Relaxed structures from a DFT study of InP (F-43m); in compression along [110]

They can include metastable forms, forms that only their symmetry keeps from distorting, and reference structures, such as a clean host or a free molecule. Many lattices were held, and may come from another functional.

The crystal (InP), relaxed in r2SCAN with its compressive strain held at 0.8% and its other strains free:
{"group": "Imm2", "cell": {"a": 4.143, "b": 4.176, "c": 5.931}, "sites": [["In", "2a", 0, 0, 0.0006], ["P", "2b", 0, 0.5, 0.2494]]}

The crystal (InP), relaxed in r2SCAN with its compressive strain held at 2% and its other strains free:
{"group": "Imm2", "cell": {"a": 4.093, "b": 4.177, "c": 5.97}, "sites": [["In", "2b", 0, 0.5, 0.0017], ["P", "2a", 0, 0, 0.2483]]}

The crystal (InP), relaxed in r2SCAN with its compressive strain held at 4% and its other strains free:
{"group": "Imm2", "cell": {"a": 4.009, "b": 4.179, "c": 6.029}, "sites": [["In", "2a", 0, 0, 0.0035], ["P", "2b", 0, 0.5, 0.2465]]}

The crystal (InP), relaxed in r2SCAN with its compressive strain held at 6% and its other strains free:
{"group": "Imm2", "cell": {"a": 3.926, "b": 4.182, "c": 6.088}, "sites": [["In", "2a", 0, 0, 0.0053], ["P", "2b", 0, 0.5, 0.2447]]}

The crystal (InP), relaxed in r2SCAN with its compressive strain held at 8% and its other strains free:
{"group": "Imm2", "cell": {"a": 3.842, "b": 4.185, "c": 6.142}, "sites": [["In", "2a", 0, 0, 0.9929], ["P", "2b", 0, 0.5, 0.7571]]}

The crystal (InP), relaxed in r2SCAN with its compressive strain held at 10% and its other strains free:
{"group": "Imm2", "cell": {"a": 3.759, "b": 4.189, "c": 6.195}, "sites": [["In", "2b", 0, 0.5, 0.991], ["P", "2a", 0, 0, 0.759]]}

The crystal (InP), relaxed in r2SCAN with its compressive strain held at 12% and its other strains free:
{"group": "Imm2", "cell": {"a": 3.675, "b": 4.194, "c": 6.245}, "sites": [["In", "2a", 0, 0, 0.9891], ["P", "2b", 0, 0.5, 0.7609]]}

The crystal (InP), relaxed in r2SCAN with its compressive strain held at 14% and its other strains free:
{"group": "Imm2", "cell": {"a": 3.592, "b": 4.2, "c": 6.295}, "sites": [["In", "2a", 0, 0, 0.9871], ["P", "2b", 0, 0.5, 0.7629]]}

The crystal (InP), relaxed in r2SCAN with its compressive strain held at 16% and its other strains free:
{"group": "Imm2", "cell": {"a": 3.508, "b": 4.208, "c": 6.34}, "sites": [["In", "2a", 0, 0, 0.9852], ["P", "2b", 0, 0.5, 0.7648]]}

The crystal (InP), relaxed in r2SCAN with its compressive strain held at 18% and its other strains free:
{"group": "Imm2", "cell": {"a": 3.425, "b": 4.224, "c": 6.396}, "sites": [["In", "2a", 0, 0, 0.9827], ["P", "2b", 0, 0.5, 0.7673]]}

The crystal (InP), relaxed in r2SCAN with its compressive strain held at 20% and its other strains free:
{"group": "Imm2", "cell": {"a": 3.341, "b": 4.321, "c": 6.383}, "sites": [["In", "2b", 0, 0.5, 0.978], ["P", "2a", 0, 0, 0.772]]}

The crystal (InP), relaxed in r2SCAN with its compressive strain held at 22% and its other strains free:
{"group": "Imm2", "cell": {"a": 3.258, "b": 4.611, "c": 6.205}, "sites": [["In", "2a", 0, 0, 0.9654], ["P", "2b", 0, 0.5, 0.7846]]}

The crystal (InP), relaxed in r2SCAN with its compressive strain held at 21% and its other strains free:
{"group": "Imm2", "cell": {"a": 3.299, "b": 4.441, "c": 6.301}, "sites": [["In", "2b", 0, 0.5, 0.9727], ["P", "2a", 0, 0, 0.7773]]}

The crystal (InP), relaxed in r2SCAN with its compressive strain held at 20.5% and its other strains free:
{"group": "Imm2", "cell": {"a": 3.32, "b": 4.355, "c": 6.367}, "sites": [["In", "2b", 0, 0.5, 0.9763], ["P", "2a", 0, 0, 0.7737]]}

The crystal (InP), relaxed in r2SCAN with its compressive strain held at 19.05% and its other strains free:
{"group": "Imm2", "cell": {"a": 3.381, "b": 4.266, "c": 6.389}, "sites": [["In", "2b", 0, 0.5, 0.9806], ["P", "2a", 0, 0, 0.7694]]}

The crystal (InP), relaxed in PBEsol with its compressive strain held at 0.8% and its other strains free:
{"group": "Imm2", "cell": {"a": 4.124, "b": 4.159, "c": 5.902}, "sites": [["In", "2b", 0, 0.5, 0.9992], ["P", "2a", 0, 0, 0.7508]]}

The crystal (InP), relaxed in PBEsol with its compressive strain held at 2% and its other strains free:
{"group": "Imm2", "cell": {"a": 4.074, "b": 4.16, "c": 5.942}, "sites": [["In", "2a", 0, 0, 0.9982], ["P", "2b", 0, 0.5, 0.7518]]}

The crystal (InP), relaxed in PBEsol with its compressive strain held at 4% and its other strains free:
{"group": "Imm2", "cell": {"a": 3.991, "b": 4.161, "c": 6.002}, "sites": [["In", "2b", 0, 0.5, 0.0036], ["P", "2a", 0, 0, 0.2464]]}

The crystal (InP), relaxed in PBEsol with its compressive strain held at 6% and its other strains free:
{"group": "Imm2", "cell": {"a": 3.908, "b": 4.163, "c": 6.062}, "sites": [["In", "2b", 0, 0.5, 0.0054], ["P", "2a", 0, 0, 0.2446]]}

The crystal (InP), relaxed in PBEsol with its compressive strain held at 8% and its other strains free:
{"group": "Imm2", "cell": {"a": 3.824, "b": 4.169, "c": 6.118}, "sites": [["In", "2a", 0, 0, 0.9926], ["P", "2b", 0, 0.5, 0.7574]]}

The crystal (InP), relaxed in PBEsol with its compressive strain held at 10% and its other strains free:
{"group": "Imm2", "cell": {"a": 3.741, "b": 4.174, "c": 6.172}, "sites": [["In", "2b", 0, 0.5, 0.9907], ["P", "2a", 0, 0, 0.7593]]}

The crystal (InP), relaxed in PBEsol with its compressive strain held at 12% and its other strains free:
{"group": "Imm2", "cell": {"a": 3.658, "b": 4.18, "c": 6.224}, "sites": [["In", "2a", 0, 0, 0.0113], ["P", "2b", 0, 0.5, 0.2387]]}

The crystal (InP), relaxed in PBEsol with its compressive strain held at 14% and its other strains free:
{"group": "Imm2", "cell": {"a": 3.575, "b": 4.189, "c": 6.275}, "sites": [["In", "2b", 0, 0.5, 0.9866], ["P", "2a", 0, 0, 0.7634]]}

The crystal (InP), relaxed in PBEsol with its compressive strain held at 16% and its other strains free:
{"group": "Imm2", "cell": {"a": 3.492, "b": 4.204, "c": 6.333}, "sites": [["In", "2a", 0, 0, 0.9842], ["P", "2b", 0, 0.5, 0.7658]]}

The crystal (InP), relaxed in PBEsol with its compressive strain held at 20% and its other strains free:
{"group": "Imm2", "cell": {"a": 3.326, "b": 4.437, "c": 6.263}, "sites": [["In", "2b", 0, 0.5, 0.9727], ["P", "2a", 0, 0, 0.7773]]}

The crystal (InP), relaxed in PBEsol with its compressive strain held at 19% and its other strains free:
{"group": "Imm2", "cell": {"a": 3.367, "b": 4.308, "c": 6.345}, "sites": [["In", "2a", 0, 0, 0.9782], ["P", "2b", 0, 0.5, 0.7718]]}

The crystal (InP), relaxed in PBEsol with its compressive strain held at 18% and its other strains free:
{"group": "Imm2", "cell": {"a": 3.409, "b": 4.263, "c": 6.347}, "sites": [["In", "2a", 0, 0, 0.9805], ["P", "2b", 0, 0.5, 0.7695]]}

The crystal (InP), relaxed in PBEsol with its compressive strain held at 17% and its other strains free:
{"group": "Imm2", "cell": {"a": 3.45, "b": 4.226, "c": 6.345}, "sites": [["In", "2b", 0, 0.5, 0.9827], ["P", "2a", 0, 0, 0.7673]]}

The crystal (InP), relaxed in RPBE with its compressive strain held at 0.8% and its other strains free:
{"group": "Imm2", "cell": {"a": 4.22, "b": 4.257, "c": 6.039}, "sites": [["In", "2b", 0, 0.5, 0.9993], ["P", "2a", 0, 0, 0.7507]]}

The crystal (InP), relaxed in RPBE with its compressive strain held at 2% and its other strains free:
{"group": "Imm2", "cell": {"a": 4.169, "b": 4.256, "c": 6.076}, "sites": [["In", "2a", 0, 0, 0.9985], ["P", "2b", 0, 0.5, 0.7515]]}

The crystal (InP), relaxed in RPBE with its compressive strain held at 4% and its other strains free:
{"group": "Imm2", "cell": {"a": 4.084, "b": 4.257, "c": 6.133}, "sites": [["In", "2a", 0, 0, 0.9968], ["P", "2b", 0, 0.5, 0.7532]]}

The crystal (InP), relaxed in RPBE with its compressive strain held at 6% and its other strains free:
{"group": "Imm2", "cell": {"a": 3.999, "b": 4.259, "c": 6.19}, "sites": [["In", "2b", 0, 0.5, 0.9951], ["P", "2a", 0, 0, 0.7549]]}

The crystal (InP), relaxed in RPBE with its compressive strain held at 8% and its other strains free:
{"group": "Imm2", "cell": {"a": 3.914, "b": 4.263, "c": 6.244}, "sites": [["In", "2a", 0, 0, 0.9934], ["P", "2b", 0, 0.5, 0.7566]]}

The crystal (InP), relaxed in RPBE with its compressive strain held at 10% and its other strains free:
{"group": "Imm2", "cell": {"a": 3.829, "b": 4.267, "c": 6.297}, "sites": [["In", "2b", 0, 0.5, 0.9915], ["P", "2a", 0, 0, 0.7585]]}

The crystal (InP), relaxed in RPBE with its compressive strain held at 12% and its other strains free:
{"group": "Imm2", "cell": {"a": 3.744, "b": 4.271, "c": 6.349}, "sites": [["In", "2a", 0, 0, 0.9897], ["P", "2b", 0, 0.5, 0.7603]]}

The crystal (InP), relaxed in RPBE with its compressive strain held at 14% and its other strains free:
{"group": "Imm2", "cell": {"a": 3.659, "b": 4.278, "c": 6.4}, "sites": [["In", "2a", 0, 0, 0.9877], ["P", "2b", 0, 0.5, 0.7623]]}

The crystal (InP), relaxed in RPBE with its compressive strain held at 16% and its other strains free:
{"group": "Imm2", "cell": {"a": 3.574, "b": 4.289, "c": 6.453}, "sites": [["In", "2a", 0, 0, 0.9856], ["P", "2b", 0, 0.5, 0.7644]]}

The crystal (InP), relaxed in RPBE with its compressive strain held at 18% and its other strains free:
{"group": "Imm2", "cell": {"a": 3.489, "b": 4.307, "c": 6.52}, "sites": [["In", "2a", 0, 0, 0.9833], ["P", "2b", 0, 0.5, 0.7667]]}

The crystal (InP), relaxed in RPBE with its compressive strain held at 20% and its other strains free:
{"group": "Imm2", "cell": {"a": 3.403, "b": 4.358, "c": 6.596}, "sites": [["In", "2b", 0, 0.5, 0.9799], ["P", "2a", 0, 0, 0.7701]]}

The crystal (InP), relaxed in RPBE with its compressive strain held at 22% and its other strains free:
{"group": "Imm2", "cell": {"a": 3.318, "b": 4.623, "c": 6.513}, "sites": [["In", "2a", 0, 0, 0.9696], ["P", "2b", 0, 0.5, 0.7804]]}

The crystal (InP), relaxed in RPBE with its compressive strain held at 18.84% and its other strains free:
{"group": "Imm2", "cell": {"a": 3.453, "b": 4.325, "c": 6.549}, "sites": [["In", "2b", 0, 0.5, 0.982], ["P", "2a", 0, 0, 0.768]]}
